Relaxed structures from a DFT study of randomly placed Al vacancies in Ru2Al3 (I4/mmm); 12.0 per 100 lattice sites, or 20% of the Al sites

They can include metastable forms, forms that only their symmetry keeps from distorting, and reference structures, such as a clean host or a free molecule. Many lattices were held, and may come from another functional. Learned potentials proposed many of the starting structures, and made any amorphous part.

A periodic cell (96 Al and 80 Ru atoms), relaxed in PBEsol with the lattice free:
176
Lattice="12.0039 -6.0249 -0.0671 -6.0136 -12.0735 -0.0057 0.0598 -0.0364 -13.9635" pbc="T T T"
Al 5.866 -15.333 -14.022
Al 3.108 -14.925 -13.994
Al 3.036 -12.091 -13.969
Al 5.972 -12.037 -13.973
Al 0.039 -8.933 -13.951
Al 9.197 -9.266 -13.925
Al 3.046 -9.062 -13.896
Al 6.16 -9.112 -13.852
Al 3.087 -6.085 -13.913
Al 6.012 -6.129 -13.817
Al 2.992 -3.081 -13.808
Ru 7.735 -13.677 -13.051
Ru 4.169 -17.1 -12.793
Ru 7.751 -4.662 -12.795
Ru -1.692 -10.502 -12.659
Ru -1.815 -7.228 -12.621
Ru -1.484 -13.752 -12.474
Ru 1.446 -10.554 -12.483
Ru 1.433 -7.481 -12.5
Ru 10.481 -7.472 -12.53
Ru 1.561 -13.669 -12.444
Ru 4.586 -13.678 -12.441
Ru 7.696 -10.745 -12.431
Ru -4.428 -10.555 -12.449
Ru 4.582 -10.587 -12.407
Ru -1.321 -4.982 -12.417
Ru 1.439 -4.667 -12.447
Ru 1.455 -1.628 -12.415
Ru 4.587 -7.596 -12.328
Ru 7.894 -7.556 -12.271
Ru 4.569 -4.654 -12.338
Al -2.982 -12.215 -11.348
Al -0.128 -12.065 -11.317
Al 3.006 -12.077 -11.258
Al -0.203 -8.867 -11.279
Al 6.017 -18.029 -11.24
Al 5.957 -15.279 -11.235
Al 6.313 -12.378 -11.228
Al 6.24 -9.069 -11.216
Al -0.018 -3.155 -11.166
Al 6.165 -3.183 -11.25
Al 3.085 -15.445 -11.099
Al 9.335 -9.424 -11.143
Al 2.891 -8.98 -11.127
Al -3.051 -8.772 -11.123
Al 2.938 -6.104 -11.101
Al 2.891 -3.212 -11.09
Al 6.411 -6.008 -11.038
Al 10.394 -7.411 -9.869
Al 1.492 -13.607 -9.776
Al 4.507 -13.599 -9.772
Al 7.587 -10.683 -9.773
Al 1.417 -10.561 -9.769
Al 4.617 -10.588 -9.752
Al -1.459 -6.788 -9.849
Ru 0.767 -5.309 -9.781
Al -1.56 -13.684 -9.667
Al -4.349 -10.563 -9.683
Al -1.573 -10.503 -9.707
Al 4.654 -7.608 -9.674
Al 4.658 -4.657 -9.674
Al 1.407 -1.586 -9.48
Al 7.827 -7.77 -9.441
Ru 0.072 -8.786 -8.677
Ru -0.203 -3.428 -8.65
Ru 5.898 -17.988 -8.597
Ru 2.972 -15.233 -8.601
Ru 5.943 -15.185 -8.589
Ru -2.987 -8.772 -8.572
Ru 2.869 -6.075 -8.573
Ru 9.013 -5.664 -8.638
Ru 6.132 -12.175 -8.506
Ru -0.051 -12.059 -8.51
Ru 3 -12.084 -8.523
Ru 3.014 -9.051 -8.486
Ru 2.922 -3.262 -8.518
Ru -0.022 -15.074 -8.429
Ru 6.235 -6.172 -8.364
Ru -2.992 -12.125 -8.299
Ru 9.394 -9.573 -8.304
Ru 6.139 -9.157 -8.347
Ru 8.833 -11.932 -8.086
Al 10.453 -7.395 -7.163
Al -1.442 -10.349 -7.101
Al 7.463 -4.421 -7.065
Al 4.466 -16.564 -6.967
Al 4.417 -13.658 -7.019
Al 7.331 -13.749 -7.032
Al 1.473 -13.566 -7.008
Al 4.521 -10.599 -7.026
Al -4.538 -10.48 -6.996
Al 1.496 -10.523 -7.035
Al -1.364 -7.492 -7.035
Al 1.556 -7.483 -6.984
Al 4.498 -7.489 -6.991
Al 4.617 -4.754 -7.03
Al 1.522 -4.556 -6.952
Ru 3.353 -2.747 -6.078
Ru 8.64 -8.875 -5.991
Ru -0.005 -2.942 -5.835
Ru 8.971 -12.067 -5.699
Ru -2.98 -12.037 -5.728
Ru 6.218 -8.9 -5.652
Ru 8.705 -6.111 -5.685
Ru 2.86 -15.151 -5.554
Ru -0.045 -12.055 -5.574
Ru 12.003 -6.036 -5.583
Ru 5.916 -15.129 -5.455
Ru 2.998 -12.057 -5.519
Ru 5.965 -12.104 -5.538
Ru -3.001 -9.012 -5.537
Ru 0.024 -9 -5.538
Ru 3.061 -8.989 -5.491
Ru 0.005 -5.925 -5.525
Ru 5.856 -3.114 -5.519
Ru 3.083 -5.804 -5.381
Ru 6.385 -5.555 -5.02
Al -1.641 -4.314 -4.609
Al 10.41 -7.577 -4.477
Al 1.649 -1.603 -4.52
Al 7.508 -10.576 -4.388
Al 4.69 -7.412 -4.352
Al 4.289 -16.706 -4.27
Al 1.447 -13.585 -4.258
Al 7.504 -13.583 -4.284
Al -1.523 -13.529 -4.258
Al -1.542 -10.564 -4.336
Al 1.467 -10.57 -4.285
Al 4.623 -10.457 -4.299
Al -1.508 -7.479 -4.255
Al 1.541 -7.46 -4.283
Al 4.372 -13.668 -4.197
Al -4.426 -10.599 -4.249
Al 3.164 -3.626 -3.538
Al 8.587 -6.186 -3.071
Al 6.2 -3.425 -3.035
Al 0.115 -5.847 -2.902
Al 0.087 -3.076 -2.948
Al 5.916 -15.205 -2.753
Al 6.005 -12.078 -2.758
Al 3.039 -9.02 -2.781
Al 8.899 -8.953 -2.752
Al 0.058 -0.063 -2.812
Al -0.083 -12.062 -2.653
Al 2.987 -12.052 -2.732
Al 9.01 -12.002 -2.744
Al -0.021 -9.045 -2.722
Al 6.202 -8.865 -2.721
Al 3.152 -5.998 -2.737
Al -2.971 -9.067 -2.594
Al 6.046 -5.99 -2.558
Al -2.913 -12.099 -2.488
Ru 4.142 -16.769 -1.564
Ru -1.49 -13.986 -1.649
Ru 1.462 -13.744 -1.642
Ru 10.5 -7.508 -1.647
Ru 1.596 -1.671 -1.601
Ru 4.492 -13.589 -1.526
Ru -4.529 -10.6 -1.456
Ru 1.486 -10.558 -1.481
Ru 4.529 -10.497 -1.506
Ru 7.523 -10.533 -1.48
Ru -1.453 -7.463 -1.539
Ru 1.555 -7.506 -1.541
Ru -1.437 -4.461 -1.548
Ru 1.646 -4.456 -1.468
Ru 7.494 -13.596 -1.421
Ru 4.563 -7.549 -1.407
Ru 7.713 -4.46 -1.282
Ru 4.565 -4.366 -1.291
Ru -1.485 -10.532 -1.22
Ru 7.627 -7.466 -1.149
Al 0.083 -5.978 -0.182
Al 0.139 -0.126 -0.08
Al -0.022 -12.32 -0.039
Al -0.042 -3.019 -0.019

A periodic cell (96 Al and 80 Ru atoms), relaxed in PBEsol with the lattice free:
176
Lattice="-12.1479 -0.0271 -0.6789 0.783 -0.8155 13.2206 0.0338 15.1588 -0.8818" pbc="T T T"
Ru -10.41 13.366 -0.12
Ru -10.39 7.267 0.133
Ru -10.362 10.283 0.056
Ru -7.312 13.3 0.054
Ru -4.314 10.264 0.184
Ru -7.32 4.201 0.343
Ru -7.329 10.317 0.269
Ru -4.285 13.37 0.275
Ru -10.406 4.25 0.361
Ru -1.27 13.371 0.4
Ru -10.434 1.21 0.48
Ru -4.363 4.23 0.477
Ru -7.362 7.247 0.477
Ru -4.359 7.289 0.635
Ru -1.287 10.335 0.579
Ru -7.379 1.245 0.653
Ru -1.326 7.316 0.787
Ru -1.311 1.242 0.857
Ru -4.358 1.273 0.936
Ru -1.347 4.255 0.898
Al -8.889 14.953 1.039
Al -11.934 11.881 1.186
Al -5.935 14.974 1.228
Al -11.964 8.841 1.273
Al -8.976 11.903 1.352
Al -8.935 8.82 1.512
Al -5.803 11.822 1.533
Al -8.812 5.686 1.744
Al -8.858 2.88 1.828
Al -5.831 8.963 1.773
Al -3.014 11.782 1.774
Al -5.933 5.65 1.902
Al -3.015 8.968 1.921
Al -5.964 2.952 2.076
Al -3.045 5.724 2.056
Al 0.152 5.878 2.128
Al -2.913 2.833 2.234
Al 0.023 2.734 2.349
Al -2.769 -0.042 2.448
Al 0.047 -0.08 2.511
Al -10.526 13.61 2.728
Al -10.549 10.363 2.919
Al -7.488 13.485 2.871
Al -4.46 13.598 3.03
Al -10.607 4.428 3.139
Al -10.522 7.405 3.079
Al -7.537 10.444 3.072
Al -1.454 13.476 3.211
Al -10.509 1.392 3.315
Al -7.478 7.395 3.268
Al -4.558 7.37 3.421
Al -1.43 10.437 3.392
Al -1.496 7.493 3.514
Al -7.51 1.378 3.74
Al -4.549 1.397 3.736
Al -1.45 4.485 3.659
Ru -9.212 12.028 4.097
Ru -5.919 11.948 4.205
Ru -9.098 8.984 4.357
Ru -9.109 5.936 4.51
Ru -6.037 9.02 4.499
Ru -3.008 12.037 4.473
Ru -9.09 3.056 4.56
Ru -6.096 5.663 4.601
Ru -3.11 9.069 4.623
Ru 0.049 12.064 4.609
Ru -3.079 3.11 4.842
Ru -6.083 3.203 4.761
Ru -3.039 6.025 4.781
Ru -0.033 6.049 4.944
Ru -0.008 9.029 4.853
Ru -0.047 3.018 5.027
Ru -9.114 -0.049 5.078
Ru -3.007 -0.064 5.178
Ru -6.126 -0.052 5.261
Ru -0.072 -0.001 5.298
Al -7.597 13.195 5.41
Ru -10.972 13.637 5.594
Al -10.775 1.739 5.827
Al -10.689 7.537 5.843
Al -7.681 10.553 5.836
Al -4.498 13.563 5.78
Al -10.87 4.632 5.885
Al -7.63 7.504 6.002
Al -4.619 10.612 5.995
Ru -1.438 13.598 6.037
Al -1.639 10.618 6.139
Al -7.769 4.597 6.202
Al -4.669 7.533 6.157
Al -4.443 1.718 6.282
Al -4.441 4.673 6.285
Al -1.662 7.629 6.304
Al -1.719 1.715 6.409
Al -1.593 4.616 6.486
Ru -7.647 1.982 6.569
Ru -9.288 12.162 7.068
Ru -9.247 9.117 7.254
Ru -6.228 12.233 7.279
Ru -6.215 9.161 7.441
Ru -3.192 12.2 7.465
Ru -6.23 6.03 7.627
Al -9.909 0.365 7.722
Al -9.478 3.261 7.703
Ru -9.347 6.002 7.68
Ru -3.266 9.167 7.713
Ru -0.144 9.292 7.717
Ru -0.152 12.084 7.746
Ru -7.778 -0.292 7.833
Ru -3.188 6.213 7.815
Al -5.995 3.245 7.899
Al -5.657 0.406 8.023
Ru -3.228 3.188 7.982
Ru -0.182 6.179 7.958
Ru -3.153 0.161 8.124
Ru -0.133 2.981 8.108
Al -0.377 0.27 8.256
Al -10.842 13.657 8.417
Al -10.716 10.639 8.535
Al -10.984 7.856 8.701
Al -7.796 10.709 8.742
Al -7.789 7.787 8.835
Al -7.889 13.471 8.803
Al -4.748 13.679 8.833
Al -1.832 13.765 8.834
Al -4.877 10.804 8.899
Al -11.202 4.749 8.966
Al -4.918 7.69 9.044
Al -1.869 10.717 8.996
Al -7.709 4.812 9.192
Al -1.665 7.782 9.174
Al -7.83 1.802 9.266
Al -11.111 1.874 9.407
Al -1.813 4.808 9.431
Al -4.701 4.929 9.407
Ru -4.62 1.83 9.653
Al -1.897 1.842 9.726
Ru -9.497 12.27 10.142
Ru -9.438 9.269 10.293
Ru -6.401 12.326 10.311
Al -9.477 6.341 10.431
Ru -9.484 0.257 10.489
Ru -9.487 3.496 10.469
Ru -6.392 9.363 10.459
Ru -3.294 12.332 10.476
Al -0.369 12.263 10.547
Ru -6.49 6.39 10.637
Al -3.384 9.256 10.613
Ru -6.404 3.324 10.694
Ru -6.464 0.194 10.765
Ru -3.355 6.559 10.807
Ru -0.416 9.538 10.758
Ru -3.4 3.469 10.995
Ru -0.359 6.437 10.97
Ru -3.38 0.155 11.099
Ru -0.402 0.161 11.158
Ru -0.473 3.398 11.165
Ru -11.097 13.863 11.242
Al -8.03 13.96 11.523
Ru -11.053 7.886 11.645
Al -11.002 10.848 11.674
Al -4.973 13.954 11.722
Al -7.997 10.918 11.778
Ru -4.919 10.894 11.805
Al -11.173 4.857 11.98
Al -7.941 7.968 11.997
Al -1.978 13.982 11.974
Al -8.078 1.82 12.139
Al -11.028 1.85 12.053
Al -7.964 4.861 12.155
Al -5.005 5.027 12.246
Al -5.1 7.841 12.184
Al -1.96 10.972 12.232
Al -5.013 1.716 12.353
Al -1.835 7.892 12.365
Al -1.951 5.037 12.477
Al -1.973 1.812 12.559
